Relaxed structures: Fd-3m LaRh2(111) on P-3m1 Ge2As2Te5(0001)

4 cells of LaRh2(111) on 7 of Ge2As2Te5(0001), with [1-10] along [5-4-10]; the film is strained by +0.8% and +0.8% in the plane and −0.6% along its normal. The learned potential PET-MAD placed the film on the substrate, for up to three pairs of terminations. DFT then relaxed up to 6 Å on each side of the interface, with the rest of the substrate held and the rest of the film rigid, and the same atoms of each slab alone.

The interface (28 As, 28 Ge, 24 La, 48 Rh and 70 Te atoms), relaxed in r2SCAN+rVV10:
198
Lattice="-2.0555 10.6807 0 -8.222 -7.1205 0 0 0 60.48" pbc="T T F"
Te -8.221 -2.373 7.673
Te -4.11 -2.373 7.673
Te -6.165 1.187 7.673
Te -2.054 1.187 7.673
Te -8.221 4.747 7.673
Te -4.11 4.747 7.673
Te -2.054 8.308 7.673
As -6.166 -3.559 9.238
As -8.221 0.002 9.238
As -4.11 0.002 9.238
As 0.001 0.002 9.238
As -6.166 3.562 9.238
As -2.055 3.562 9.238
As -4.11 7.122 9.238
Te -8.218 -4.746 11.064
Te -6.162 -1.186 11.064
Te -2.051 -1.185 11.064
Te -8.218 2.375 11.064
Te -4.107 2.375 11.064
Te -6.162 5.935 11.064
Te -2.051 5.935 11.064
Ge -8.222 -2.373 12.762
Ge -4.111 -2.373 12.762
Ge -6.167 1.187 12.762
Ge -2.055 1.187 12.762
Ge -8.222 4.747 12.762
Ge -4.111 4.747 12.762
Ge -2.055 8.307 12.762
Te -6.167 -3.56 14.536
Te -8.222 0 14.536
Te -4.111 0 14.536
Te 0 0 14.536
Te -6.167 3.56 14.536
Te -2.055 3.56 14.536
Te -4.111 7.12 14.536
Ge -8.222 -4.747 16.309
Ge -6.167 -1.187 16.309
Ge -2.055 -1.187 16.309
Ge -8.222 2.374 16.309
Ge -4.111 2.373 16.309
Ge -6.167 5.934 16.309
Ge -2.055 5.934 16.309
Te -8.222 -2.373 18.01
Te -4.111 -2.373 18.01
Te -6.167 1.187 18.01
Te -2.055 1.187 18.01
Te -8.222 4.747 18.01
Te -4.111 4.747 18.01
Te -2.055 8.307 18.01
As -6.167 -3.56 19.877
As -8.222 0 19.877
As -4.111 0 19.877
As 0 0 19.877
As -6.167 3.56 19.877
As -2.055 3.56 19.877
As -4.111 7.12 19.877
Te -8.222 -4.747 21.411
Te -6.167 -1.187 21.411
Te -2.055 -1.187 21.411
Te -8.222 2.374 21.411
Te -4.111 2.373 21.411
Te -6.167 5.934 21.411
Te -2.055 5.934 21.411
Te -8.222 -2.373 24.546
Te -4.111 -2.373 24.546
Te -6.167 1.187 24.546
Te -2.055 1.187 24.546
Te -8.222 4.747 24.546
Te -4.111 4.747 24.546
Te -2.055 8.307 24.546
As -6.167 -3.56 26.08
As -8.222 0 26.08
As -4.111 0 26.08
As 0 0 26.08
As -6.167 3.56 26.08
As -2.055 3.56 26.08
As -4.111 7.12 26.08
Te -8.222 -4.747 27.946
Te -6.167 -1.187 27.946
Te -2.055 -1.187 27.946
Te -8.222 2.374 27.946
Te -4.111 2.373 27.946
Te -6.167 5.934 27.946
Te -2.055 5.934 27.946
Ge -8.222 -2.373 29.647
Ge -4.111 -2.373 29.647
Ge -6.167 1.187 29.647
Ge -2.055 1.187 29.647
Ge -8.222 4.747 29.647
Ge -4.111 4.747 29.647
Ge -2.055 8.307 29.647
Te -6.167 -3.56 31.421
Te -8.222 0 31.421
Te -4.111 0 31.421
Te 0 0 31.421
Te -6.167 3.56 31.421
Te -2.055 3.56 31.421
Te -4.111 7.12 31.421
Ge -8.222 -4.747 33.194
Ge -6.167 -1.187 33.194
Ge -2.055 -1.187 33.194
Ge -8.222 2.374 33.194
Ge -4.111 2.373 33.194
Ge -6.167 5.934 33.194
Ge -2.055 5.934 33.194
Te -4.084 -2.365 34.945
Te -2.062 1.183 34.872
Te -4.114 4.738 34.853
Te -8.227 4.755 34.874
Te -2.068 8.297 34.889
Te -8.238 -2.406 34.953
Te -6.205 1.212 34.954
As -6.298 -3.535 36.666
As -4.021 -0.106 36.684
As -8.132 0.13 36.662
As -10.269 3.561 36.7
As -3.928 7.046 36.748
As -2.203 3.457 36.773
As -6.179 3.757 36.756
Te -6.158 -1.176 38.145
Te -0.454 2.203 38.393
Te -8.13 2.841 38.384
Te -3.728 9.179 38.394
Te -4 2.263 38.516
Te -6.297 5.881 38.524
Te -2.051 6.067 38.536
Rh -2.106 2.286 40.441
Rh -7.238 4.216 40.44
Rh -3.033 7.706 40.447
Rh -6.189 -1.197 40.61
La -6.87 -4.049 40.836
La -3.365 -0.392 40.833
La -8.318 0.848 40.839
La -4.12 4.728 40.806
Rh -1.012 1.175 42.556
Rh -3.636 2.097 42.62
Rh -6.177 2.965 42.567
Rh -8.762 3.841 42.572
Rh -1.546 3.849 42.572
Rh -6.655 5.652 42.617
Rh -2.08 6.484 42.623
Rh -4.639 7.43 42.571
Rh -2.579 9.213 42.575
Rh -5.119 -2.366 42.715
Rh -7.736 -1.517 42.713
Rh -5.69 0.327 42.707
La -7.231 -4.163 44.219
La -3.062 -0.597 44.218
La -8.236 1.224 44.218
La -4.122 4.757 44.217
Rh -0.014 -0.001 44.774
Rh -5.159 1.817 44.806
Rh -1.078 5.314 44.806
Rh -6.145 7.097 44.807
La -2.074 2.369 45.282
La -7.21 4.169 45.282
La -3.082 7.716 45.282
La -6.179 -1.181 45.351
Rh -7.72 -5.634 46.969
Rh -5.665 -3.853 46.97
Rh -8.232 -2.962 46.97
Rh -3.609 -2.073 46.969
Rh -8.748 -0.293 46.969
Rh -1.554 -0.293 46.97
Rh -4.12 0.599 46.97
Rh -6.692 1.488 46.97
Rh -9.259 2.379 46.97
Rh -4.637 3.267 46.969
Rh -2.581 5.048 46.97
Rh -5.148 5.939 46.97
La -6.183 -1.183 48.609
La -2.071 2.378 48.609
La -7.21 4.158 48.609
La -3.099 7.718 48.609
Rh -7.208 -4.153 49.217
Rh -3.097 -0.593 49.217
Rh -8.236 1.187 49.217
Rh -4.125 4.748 49.217
La -4.128 -3.557 49.567
La -0.017 0.003 49.567
La -5.155 1.783 49.567
La -1.044 5.343 49.567
Rh -6.676 -2.645 51.319
Rh -4.658 -0.889 51.324
Rh -7.189 -0.018 51.318
Rh -2.565 0.915 51.319
Rh -7.704 2.696 51.319
Rh -0.547 2.672 51.324
Rh -3.078 3.543 51.318
Rh -5.686 4.452 51.324
Rh -8.217 5.323 51.318
Rh -3.593 6.256 51.319
Rh -1.575 8.012 51.324
Rh -4.106 8.883 51.318
La -4.119 -3.541 52.752
La -0.008 0.02 52.752
La -5.147 1.8 52.752
La -1.036 5.36 52.752

The strained slab of Fd-3m LaRh2(111) alone (24 La and 48 Rh atoms), relaxed in r2SCAN+rVV10:
72
Lattice="-2.0555 10.6807 0 -8.222 -7.1205 0 0 0 25.6" pbc="T T F"
Rh -6.187 -1.201 6.678
Rh -2.076 2.359 6.678
Rh -7.214 4.14 6.678
Rh -3.103 7.7 6.678
La -7.211 -4.157 7.004
La -3.1 -0.596 7.004
La -8.239 1.184 7.004
La -4.128 4.744 7.004
Rh -5.139 -2.373 8.738
Rh -7.734 -1.474 8.74
Rh -5.667 0.3 8.745
Rh -1.028 1.187 8.738
Rh -3.623 2.086 8.74
Rh -6.166 2.967 8.738
Rh -8.761 3.866 8.74
Rh -1.556 3.86 8.745
Rh -6.694 5.64 8.745
Rh -2.055 6.528 8.738
Rh -4.65 7.426 8.74
Rh -2.583 9.2 8.745
La -7.207 -4.148 10.392
La -3.096 -0.588 10.392
La -8.234 1.193 10.392
La -4.123 4.753 10.392
Rh -4.128 -3.566 10.907
Rh -0.017 -0.006 10.907
Rh -5.156 1.775 10.907
Rh -1.045 5.335 10.907
La -6.18 -1.186 11.447
La -2.069 2.374 11.447
La -7.208 4.154 11.447
La -3.097 7.715 11.447
Rh -7.723 -5.633 13.106
Rh -5.667 -3.853 13.108
Rh -8.234 -2.961 13.107
Rh -3.611 -2.073 13.106
Rh -8.75 -0.293 13.106
Rh -1.556 -0.292 13.108
Rh -4.123 0.599 13.107
Rh -6.695 1.488 13.108
Rh -9.262 2.379 13.107
Rh -4.639 3.267 13.106
Rh -2.584 5.048 13.108
Rh -5.151 5.939 13.107
La -6.185 -1.182 14.746
La -2.074 2.378 14.746
La -7.213 4.158 14.746
La -3.102 7.718 14.746
Rh -7.211 -4.153 15.355
Rh -3.1 -0.592 15.355
Rh -8.239 1.188 15.355
Rh -4.128 4.748 15.355
La -4.13 -3.557 15.704
La -0.019 0.003 15.704
La -5.158 1.783 15.704
La -1.047 5.344 15.704
Rh -6.678 -2.645 17.456
Rh -4.661 -0.888 17.461
Rh -7.191 -0.017 17.456
Rh -2.567 0.916 17.456
Rh -7.706 2.696 17.456
Rh -0.55 2.672 17.461
Rh -3.08 3.543 17.456
Rh -5.689 4.452 17.461
Rh -8.219 5.323 17.456
Rh -3.595 6.256 17.456
Rh -1.578 8.012 17.461
Rh -4.108 8.883 17.456
La -4.122 -3.54 18.889
La -0.011 0.02 18.889
La -5.15 1.8 18.889
La -1.039 5.36 18.889

The interface (28 As, 28 Ge, 24 La, 48 Rh and 70 Te atoms), relaxed in r2SCAN+rVV10:
198
Lattice="-2.0555 10.6807 0 -8.222 -7.1205 0 0 0 60.48" pbc="T T F"
Te -8.221 -2.373 7.525
Te -4.11 -2.373 7.525
Te -6.165 1.187 7.525
Te -2.054 1.187 7.525
Te -8.221 4.747 7.525
Te -4.11 4.747 7.525
Te -2.054 8.308 7.525
As -6.166 -3.559 9.089
As -8.221 0.002 9.089
As -4.11 0.002 9.089
As 0.001 0.002 9.089
As -6.166 3.562 9.089
As -2.055 3.562 9.089
As -4.11 7.122 9.089
Te -8.218 -4.746 10.915
Te -6.162 -1.186 10.915
Te -2.051 -1.185 10.915
Te -8.218 2.375 10.915
Te -4.107 2.375 10.915
Te -6.162 5.935 10.915
Te -2.051 5.935 10.915
Ge -8.222 -2.373 12.613
Ge -4.111 -2.373 12.613
Ge -6.167 1.187 12.613
Ge -2.055 1.187 12.613
Ge -8.222 4.747 12.613
Ge -4.111 4.747 12.613
Ge -2.055 8.307 12.613
Te -6.167 -3.56 14.387
Te -8.222 0 14.387
Te -4.111 0 14.387
Te 0 0 14.387
Te -6.167 3.56 14.387
Te -2.055 3.56 14.387
Te -4.111 7.12 14.387
Ge -8.222 -4.747 16.16
Ge -6.167 -1.187 16.16
Ge -2.055 -1.187 16.16
Ge -8.222 2.374 16.16
Ge -4.111 2.373 16.16
Ge -6.167 5.934 16.16
Ge -2.055 5.934 16.16
Te -8.222 -2.373 17.862
Te -4.111 -2.373 17.862
Te -6.167 1.187 17.862
Te -2.055 1.187 17.862
Te -8.222 4.747 17.862
Te -4.111 4.747 17.862
Te -2.055 8.307 17.862
As -6.167 -3.56 19.728
As -8.222 0 19.728
As -4.111 0 19.728
As 0 0 19.728
As -6.167 3.56 19.728
As -2.055 3.56 19.728
As -4.111 7.12 19.728
Te -8.222 -4.747 21.262
Te -6.167 -1.187 21.262
Te -2.055 -1.187 21.262
Te -8.222 2.374 21.262
Te -4.111 2.373 21.262
Te -6.167 5.934 21.262
Te -2.055 5.934 21.262
Te -8.222 -2.373 24.397
Te -4.111 -2.373 24.397
Te -6.167 1.187 24.397
Te -2.055 1.187 24.397
Te -8.222 4.747 24.397
Te -4.111 4.747 24.397
Te -2.055 8.307 24.397
As -6.167 -3.56 25.931
As -8.222 0 25.931
As -4.111 0 25.931
As 0 0 25.931
As -6.167 3.56 25.931
As -2.055 3.56 25.931
As -4.111 7.12 25.931
Te -8.222 -4.747 27.797
Te -6.167 -1.187 27.797
Te -2.055 -1.187 27.797
Te -8.222 2.374 27.797
Te -4.111 2.373 27.797
Te -6.167 5.934 27.797
Te -2.055 5.934 27.797
Ge -8.222 -2.373 29.498
Ge -4.111 -2.373 29.498
Ge -6.167 1.187 29.498
Ge -2.055 1.187 29.498
Ge -8.222 4.747 29.498
Ge -4.111 4.747 29.498
Ge -2.055 8.307 29.498
Te -6.167 -3.56 31.272
Te -8.222 0 31.272
Te -4.111 0 31.272
Te 0 0 31.272
Te -6.167 3.56 31.272
Te -2.055 3.56 31.272
Te -4.111 7.12 31.272
Ge -8.222 -4.747 33.046
Ge -6.167 -1.187 33.046
Ge -2.055 -1.187 33.046
Ge -8.222 2.374 33.046
Ge -4.111 2.373 33.046
Ge -6.167 5.934 33.046
Ge -2.055 5.934 33.046
Te -6.172 1.184 34.746
Te -8.233 -2.378 34.812
Te -4.164 -2.39 34.784
Te -2.073 1.183 34.804
Te -4.109 4.734 34.774
Te -8.232 4.754 34.826
Te -2.058 8.349 34.777
As -6.106 -3.667 36.529
As -0.195 0.014 36.529
As -1.981 3.775 36.522
As -4.145 7.131 36.465
As -4.192 -0.015 36.594
As -8.232 0.116 36.584
As -6.109 3.542 36.58
Te -2.217 -1.275 38.105
Te -5.957 5.802 38.133
Te -2.033 6.102 38.093
Te -6.15 -1.183 38.213
Te -8.171 2.327 38.239
Te -4.155 2.328 38.215
Te -8.184 -4.777 38.372
La -5.716 -3.659 40.524
La -2.191 3.918 40.511
La -2.309 10.325 40.533
La -6.147 1.165 40.647
Rh -7.774 -3.228 42.249
Rh -3.108 -2.448 42.242
Rh -8.236 -0.585 42.228
Rh -3.561 0.233 42.243
Rh -6.593 3.86 42.236
Rh -4.516 5.609 42.236
Rh -7.049 -5.877 42.257
Rh -5.688 -1.436 42.293
Rh -1.487 1.937 42.252
Rh -8.63 2.107 42.275
Rh -4.065 2.877 42.271
Rh -2.564 7.492 42.251
La -5.021 -4.216 43.803
La -1.062 -0.64 43.811
La -2.013 4.822 43.791
La -6.126 1.176 43.917
Rh -8.177 -4.758 44.393
Rh -4.068 -1.215 44.381
Rh -9.214 0.596 44.377
Rh -5.078 4.15 44.375
La -7.141 -1.817 44.948
La -3.021 1.803 44.947
La -8.207 3.559 44.945
La -4.066 7.114 44.937
Rh -6.637 -4.46 46.554
Rh -4.581 -2.682 46.554
Rh -2.526 -0.899 46.554
Rh -5.095 -0.012 46.552
Rh -7.664 0.881 46.554
Rh -0.47 0.878 46.554
Rh -5.609 2.658 46.554
Rh -0.984 3.548 46.552
Rh -3.553 4.441 46.554
Rh -6.122 5.328 46.552
Rh -1.498 6.219 46.554
Rh -2.011 8.889 46.552
La -7.15 -1.796 48.225
La -3.039 1.764 48.225
La -8.178 3.544 48.225
La -4.066 7.104 48.225
Rh -5.091 -4.17 48.741
Rh -0.981 -0.61 48.741
Rh -6.119 1.17 48.741
Rh -2.008 4.73 48.741
La -8.177 -4.765 49.326
La -4.066 -1.205 49.326
La -9.205 0.575 49.326
La -5.094 4.135 49.326
Rh -6.108 -2.997 50.935
Rh -8.709 -2.095 50.932
Rh -6.621 -0.299 50.931
Rh -1.997 0.563 50.935
Rh -4.598 1.465 50.932
Rh -7.136 2.343 50.935
Rh -9.736 3.246 50.932
Rh -2.51 3.262 50.931
Rh -7.649 5.042 50.931
Rh -3.025 5.903 50.935
Rh -5.625 6.806 50.932
Rh -3.538 8.602 50.931
La -8.177 -4.765 52.712
La -4.066 -1.204 52.712
La -9.205 0.576 52.712
La -5.094 4.136 52.712
Rh -7.148 -1.793 52.954
Rh -3.037 1.768 52.954
Rh -8.176 3.548 52.954
Rh -4.065 7.108 52.954

The strained slab of Fd-3m LaRh2(111) alone (24 La and 48 Rh atoms), relaxed in r2SCAN+rVV10:
72
Lattice="-2.0555 10.6807 0 -8.222 -7.1205 0 0 0 25.6" pbc="T T F"
La -5.061 -3.501 6.733
La -0.935 0.068 6.735
La -6.137 1.793 6.74
La -2.056 5.342 6.737
Rh -7.131 -5.855 8.132
Rh -3.028 -2.299 8.137
Rh -8.18 -0.524 8.13
Rh -4.054 3.04 8.134
Rh -7.637 -3.16 8.23
Rh -5.635 -1.319 8.177
Rh -3.522 0.397 8.234
Rh -8.643 2.177 8.231
Rh -1.517 2.229 8.171
Rh -6.646 4.024 8.175
Rh -4.534 5.738 8.224
Rh -2.541 7.598 8.181
La -5.092 -4.161 9.889
La -0.982 -0.593 9.897
La -6.107 1.188 9.899
La -1.992 4.753 9.896
Rh -8.169 -4.729 10.318
Rh -4.063 -1.167 10.321
Rh -9.198 0.613 10.317
Rh -5.08 4.172 10.316
La -7.14 -1.771 10.898
La -3.028 1.792 10.897
La -8.168 3.562 10.901
La -4.066 7.128 10.898
Rh -6.636 -4.457 12.509
Rh -4.581 -2.679 12.51
Rh -2.525 -0.896 12.509
Rh -5.094 -0.009 12.508
Rh -7.664 0.884 12.509
Rh -0.47 0.881 12.51
Rh -5.609 2.661 12.51
Rh -0.983 3.551 12.508
Rh -3.553 4.444 12.509
Rh -6.122 5.331 12.508
Rh -1.498 6.221 12.51
Rh -2.011 8.891 12.508
La -7.149 -1.794 14.181
La -3.038 1.766 14.181
La -8.177 3.547 14.181
La -4.066 7.107 14.181
Rh -5.091 -4.168 14.696
Rh -0.98 -0.608 14.696
Rh -6.119 1.173 14.696
Rh -2.008 4.733 14.696
La -8.177 -4.763 15.281
La -4.066 -1.202 15.281
La -9.204 0.578 15.281
La -5.093 4.138 15.281
Rh -6.108 -2.995 16.89
Rh -8.708 -2.092 16.888
Rh -6.62 -0.296 16.887
Rh -1.997 0.566 16.89
Rh -4.597 1.468 16.888
Rh -7.136 2.346 16.89
Rh -9.736 3.248 16.888
Rh -2.51 3.264 16.887
Rh -7.648 5.044 16.887
Rh -3.025 5.906 16.89
Rh -5.625 6.808 16.888
Rh -3.537 8.605 16.887
La -8.177 -4.762 18.667
La -4.066 -1.202 18.667
La -9.204 0.578 18.667
La -5.093 4.138 18.667
Rh -7.148 -1.79 18.91
Rh -3.037 1.77 18.91
Rh -8.176 3.55 18.91
Rh -4.065 7.111 18.91
